Relaxed surfaces of ZnAl3Fe2 (I4122)

Miller indices refer to the conventional cell with roughly a = 6.0 Å, c = 10.4 Å. A slab's termination, or an adsorbate's site, needn't be the most stable one. Unless it was free, the lattice is the bulk crystal's, which may come from another functional.

A (110) slab (36 Al, 24 Fe and 12 Zn atoms), relaxed in r2SCAN with the first 24 atoms held:
72
Lattice="8.5098 0 0 0 10.3246 0 0 0 24.8019" pbc="T T F"
Al 0 0 11.325
Zn 4.255 0 11.325
Al 4.255 2.537 11.325
Al 0 2.625 11.325
Zn 0 5.162 11.325
Al 4.255 5.162 11.325
Al 0 7.7 11.325
Al 4.255 7.787 11.325
Fe 0.025 1.291 13.428
Fe 4.23 3.872 13.428
Fe 4.28 6.453 13.428
Fe 8.485 9.034 13.428
Al 6.382 0.044 13.452
Fe 4.23 1.291 13.477
Al 2.127 2.581 13.452
Zn 6.382 2.581 13.452
Fe 0.025 3.872 13.477
Al 6.382 5.119 13.452
Al 2.127 5.206 13.452
Fe 8.485 6.453 13.477
Zn 2.127 7.743 13.452
Al 6.382 7.743 13.452
Fe 4.28 9.034 13.477
Al 2.127 10.281 13.452
Al 4.255 0 7.131
Al 0 5.162 7.131
Zn 0 0 7.152
Al 0.105 2.542 7.155
Al 4.15 2.62 7.155
Zn 4.255 5.162 7.152
Al 4.36 7.704 7.155
Al 8.405 7.783 7.155
Fe 4.281 1.28 9.212
Al 6.382 2.581 9.192
Fe 8.484 3.882 9.212
Fe 0.026 6.442 9.212
Al 2.127 7.743 9.192
Fe 4.229 9.044 9.212
Al 2.131 0.041 9.257
Fe 8.485 1.289 9.258
Zn 2.127 2.581 9.264
Fe 4.28 3.873 9.258
Al 2.124 5.121 9.257
Al 6.386 5.203 9.257
Fe 4.23 6.452 9.258
Zn 6.382 7.743 9.264
Fe 0.025 9.035 9.258
Al 6.379 10.284 9.257
Zn 0 0 15.575
Al 4.255 0 15.585
Al 8.447 2.543 15.586
Al 4.318 2.62 15.586
Al 0 5.162 15.585
Zn 4.255 5.162 15.575
Al 4.192 7.705 15.586
Al 0.063 7.782 15.586
Fe 4.282 1.279 17.64
Zn 2.127 2.581 17.596
Fe 8.482 3.884 17.64
Fe 0.028 6.441 17.64
Zn 6.382 7.743 17.596
Fe 4.227 9.046 17.64
Fe 8.486 1.271 17.689
Fe 4.279 3.891 17.689
Fe 4.231 6.433 17.689
Fe 0.024 9.054 17.689
Al 2.134 0.046 17.818
Al 2.12 5.116 17.818
Al 6.389 5.209 17.818
Al 6.375 10.278 17.818
Al 6.382 2.581 17.864
Al 2.127 7.743 17.864

A (102) slab (36 Al, 24 Fe and 12 Zn atoms), relaxed in r2SCAN:
72
Lattice="6.0173 0 0 0 15.8566 0 0 0 24.0015" pbc="T T F"
Al 2.99 3.04 6.977
Al 0.053 6.79 7.025
Al 2.968 6.819 7.014
Al 5.923 10.661 7.043
Fe 1.519 1.045 7.097
Al 5.926 2.944 7.106
Fe 4.531 12.813 7.145
Al 0.111 14.75 7.103
Fe 4.487 4.963 7.231
Zn 3.275 10.519 7.197
Zn 2.777 14.655 7.175
Fe 1.49 8.797 7.261
Zn 5.948 0.642 8.987
Al 3.105 0.651 8.971
Fe 1.536 2.567 9.029
Fe 1.48 10.47 9.016
Al 3.008 12.421 9.044
Al 0.061 12.487 9.026
Fe 4.51 14.42 8.984
Zn 0.053 4.583 9.073
Al 2.96 4.604 9.105
Fe 4.517 6.534 9.07
Al 5.958 8.52 9.075
Al 2.977 8.456 9.159
Fe 4.478 0.306 10.976
Al 3.007 2.288 11.03
Al 6.013 2.254 10.981
Al 0.036 6.225 11.029
Zn 3.011 10.203 11.024
Fe 1.507 12.232 10.991
Al 2.998 14.203 10.971
Al 6.014 14.219 11.009
Fe 1.508 4.233 11.057
Zn 3.02 6.227 11.081
Fe 4.553 8.224 11.061
Al 0 10.248 11.064
Zn 0.011 0.022 12.921
Fe 4.517 2.015 12.945
Al 3.009 11.857 12.939
Fe 1.544 13.88 12.942
Al 3.045 0.023 12.973
Al 3.005 3.994 13.021
Al 6.016 3.96 12.972
Fe 1.47 5.941 13.026
Al 3.005 7.885 12.993
Al 6.007 7.901 13.031
Fe 4.516 9.872 13.012
Zn 0.002 11.902 12.978
Al 5.985 13.649 14.843
Al 5.968 1.643 14.897
Zn 3.061 1.665 14.929
Al 2.949 13.584 14.928
Fe 1.508 15.571 14.933
Fe 4.544 3.681 14.973
Al 0.097 5.597 15.032
Zn 2.94 5.607 15.015
Fe 1.502 7.685 15.018
Al 3.07 9.618 14.976
Al 6.017 9.684 14.958
Fe 4.488 11.635 14.986
Fe 4.499 13.307 16.741
Fe 1.478 1.285 16.771
Zn 5.786 7.449 16.827
Zn 0.267 11.586 16.805
Al 2.918 3.303 16.897
Fe 4.528 5.203 16.905
Al 3.12 7.355 16.899
Fe 1.522 9.291 16.857
Al 6 3.209 17.025
Al 2.915 11.443 16.96
Al 3.063 15.316 16.977
Al 5.978 15.285 16.989

A (101) slab (24 Al, 16 Fe and 8 Zn atoms), relaxed in r2SCAN:
48
Lattice="6.0173 0 0 0 11.9501 0 0 0 24.5376" pbc="T T F"
Fe 4.531 7.198 7.185
Al 5.844 5.12 7.785
Al 2.794 10.911 7.814
Zn 3.233 5.084 7.86
Zn 0.289 10.91 7.898
Fe 1.481 3.464 8.512
Fe 4.503 9.315 8.455
Al 0.055 1.491 8.947
Al 2.977 1.54 8.901
Al 0.098 7.546 8.99
Al 2.99 7.472 9.049
Fe 4.477 11.606 9.532
Fe 1.467 5.606 9.627
Al 2.983 3.716 10.406
Al 5.993 3.713 10.359
Al 3.014 9.71 10.383
Al 5.986 9.732 10.421
Fe 4.499 1.851 10.928
Fe 1.501 7.85 10.96
Zn 0.037 0.036 11.546
Al 2.936 0.077 11.57
Zn 3.024 5.968 11.606
Al 5.961 6.03 11.612
Fe 4.545 4.082 12.259
Fe 1.537 10.098 12.279
Al 2.952 8.15 12.925
Zn 0.015 8.212 12.932
Zn 3.046 2.194 12.992
Al 5.944 2.153 12.968
Fe 1.49 0.379 13.61
Fe 4.51 6.33 13.578
Al 2.977 4.449 14.116
Al 5.991 10.464 14.132
Al 0.005 4.47 14.156
Al 2.984 10.467 14.18
Fe 4.476 8.574 14.911
Fe 1.468 2.574 15.006
Al 3.107 6.634 15.548
Al 5.999 6.708 15.488
Al 3.063 0.739 15.591
Al 5.986 0.69 15.637
Fe 4.49 10.716 16.026
Fe 1.495 4.865 16.082
Zn 3.298 3.271 16.639
Al 5.804 3.27 16.725
Zn 0.225 9.096 16.678
Al 2.836 9.06 16.753
Fe 1.522 6.982 17.353

A (001) slab (12 Al, 8 Fe and 4 Zn atoms), relaxed in r2SCAN:
24
Lattice="6.0173 0 0 0 6.0173 0 0 0 24.4646" pbc="T T F"
Fe 1.42 1.52 7.267
Al 2.988 3.129 8.301
Al 5.889 3.074 8.32
Zn 3.02 5.933 8.319
Al 5.853 5.994 8.395
Fe 1.483 1.516 9.616
Fe 4.477 4.464 9.641
Al 3.019 3.006 10.931
Al 3.029 5.993 10.896
Zn 5.993 5.988 10.941
Al 5.997 3.019 10.962
Fe 1.535 1.492 12.173
Fe 4.482 4.501 12.292
Al 0.019 0.013 13.503
Zn 0.024 2.979 13.523
Al 2.997 6.013 13.534
Al 2.991 2.983 13.569
Fe 1.54 1.456 14.823
Fe 4.535 4.525 14.848
Al 0.131 0.064 16.145
Zn 2.996 2.927 16.146
Al 0.164 2.986 16.07
Al 3.031 0.122 16.164
Fe 4.598 4.529 17.197

A (110) slab (72 Al, 48 Fe and 24 Zn atoms, net moment 2 μB), relaxed in r2SCAN:
144
Lattice="10.3246 0 0 0 17.0196 0 0 0 26.9047" pbc="T T F"
Al 5.173 16.897 7.044
Al 7.782 0 7.054
Al 7.706 12.697 7.11
Al 10.315 12.814 7.095
Zn 5.167 12.867 7.107
Al 2.613 12.998 7.116
Al 2.547 16.728 7.071
Zn 10.321 16.86 7.054
Al 2.585 2.114 8.994
Al 10.29 2.104 9.015
Fe 3.884 -0.001 9.126
Al 5.199 2.104 9.112
Al 2.578 10.637 9.069
Al 5.197 10.645 9.11
Al 7.743 14.885 9.136
Fe 6.441 16.977 9.134
Fe 1.294 0.001 9.16
Zn 7.746 2.104 9.229
Fe 1.28 4.219 9.216
Fe 6.426 4.265 9.244
Fe 9.065 4.264 9.189
Al 0.043 6.391 9.188
Al 5.119 6.379 9.175
Al 7.743 6.386 9.152
Al 10.287 10.644 9.201
Fe 3.867 12.75 9.224
Fe 1.278 12.75 9.194
Fe 6.454 12.792 9.232
Fe 9.043 12.792 9.203
Al 0.04 14.884 9.237
Al 5.122 14.889 9.249
Fe 9.035 16.978 9.165
Fe 3.88 4.215 9.273
Fe 1.284 8.542 9.345
Fe 3.882 8.54 9.29
Fe 6.428 8.495 9.28
Fe 9.052 8.493 9.329
Zn 7.741 10.645 9.308
Zn 2.581 14.885 9.289
Zn 2.581 6.38 9.431
Al 7.7 0.002 11.233
Al 0.001 0.077 11.223
Al 2.626 0.052 11.229
Zn 5.161 0.066 11.253
Al 2.541 4.232 11.34
Al 5.158 4.323 11.337
Al 7.789 4.332 11.296
Zn 0.009 4.36 11.34
Al 2.537 12.709 11.302
Al 5.162 12.691 11.298
Zn 10.323 12.707 11.328
Al 7.785 12.764 11.314
Zn 5.157 8.424 11.408
Al 7.701 8.431 11.381
Al 0.002 8.452 11.398
Al 2.621 8.528 11.401
Fe 9.032 0.024 13.343
Fe 6.457 0.021 13.405
Al 0.042 2.135 13.397
Zn 2.581 2.128 13.426
Al 5.123 2.128 13.389
Al 7.745 2.132 13.411
Fe 6.461 4.235 13.412
Fe 3.867 4.272 13.445
Fe 6.453 12.741 13.419
Fe 3.87 12.782 13.413
Al 2.58 14.894 13.42
Al 5.201 14.89 13.413
Zn 7.743 14.892 13.406
Al 10.284 14.895 13.404
Fe 1.29 17.004 13.35
Fe 3.867 16.999 13.415
Fe 9.029 4.238 13.46
Fe 1.299 4.275 13.492
Al 2.582 6.378 13.494
Al 5.204 6.375 13.508
Zn 7.744 6.382 13.479
Al 10.285 6.382 13.515
Fe 1.294 8.489 13.5
Fe 9.03 8.53 13.49
Al 0.038 10.639 13.492
Zn 2.58 10.637 13.499
Al 5.122 10.634 13.501
Al 7.742 10.635 13.484
Fe 9.032 12.747 13.492
Fe 1.291 12.788 13.485
Fe 3.87 8.486 13.562
Fe 6.453 8.526 13.554
Al 2.539 0.079 15.524
Al 5.164 0.057 15.507
Zn 10.319 0.086 15.497
Al 7.784 17.002 15.504
Zn 5.172 4.15 15.565
Al 2.626 4.178 15.609
Al 10.32 4.187 15.568
Al 7.703 4.278 15.565
Al 0 12.838 15.607
Al 2.623 12.766 15.59
Zn 5.161 12.822 15.576
Al 7.699 12.82 15.603
Al 5.164 8.432 15.681
Zn 10.323 8.444 15.652
Al 2.538 8.507 15.671
Al 7.788 8.458 15.675
Zn 7.743 2.13 17.473
Fe 1.265 0.015 17.624
Fe 3.89 0.016 17.575
Fe 9.043 4.295 17.631
Zn 7.743 10.644 17.616
Zn 2.579 14.885 17.597
Fe 6.446 16.987 17.56
Fe 9.044 16.989 17.615
Al 5.205 2.119 17.716
Al 10.281 2.13 17.73
Fe 1.264 4.245 17.66
Fe 3.903 4.246 17.716
Fe 6.442 4.291 17.689
Zn 2.584 6.406 17.675
Fe 6.456 8.509 17.745
Fe 3.872 8.551 17.74
Al 5.202 10.646 17.668
Al 10.285 10.64 17.656
Fe 1.292 12.737 17.673
Fe 3.881 12.737 17.701
Fe 6.44 12.779 17.71
Fe 9.03 12.78 17.681
Al 5.125 14.885 17.704
Al 2.581 2.124 17.753
Al 0.036 6.405 17.792
Fe 9.046 8.511 17.778
Fe 1.279 8.552 17.77
Al 2.58 10.644 17.769
Al 0.035 14.884 17.795
Al 7.74 14.893 17.835
Al 5.128 6.406 17.889
Al 7.747 6.396 17.91
Al 7.709 8.801 19.834
Al 7.775 12.532 19.788
Zn 0.005 12.663 19.798
Al 5.152 12.716 19.81
Al 2.543 12.832 19.795
Al 2.619 8.509 19.85
Al 0.01 8.632 19.86
Zn 5.158 8.669 19.851
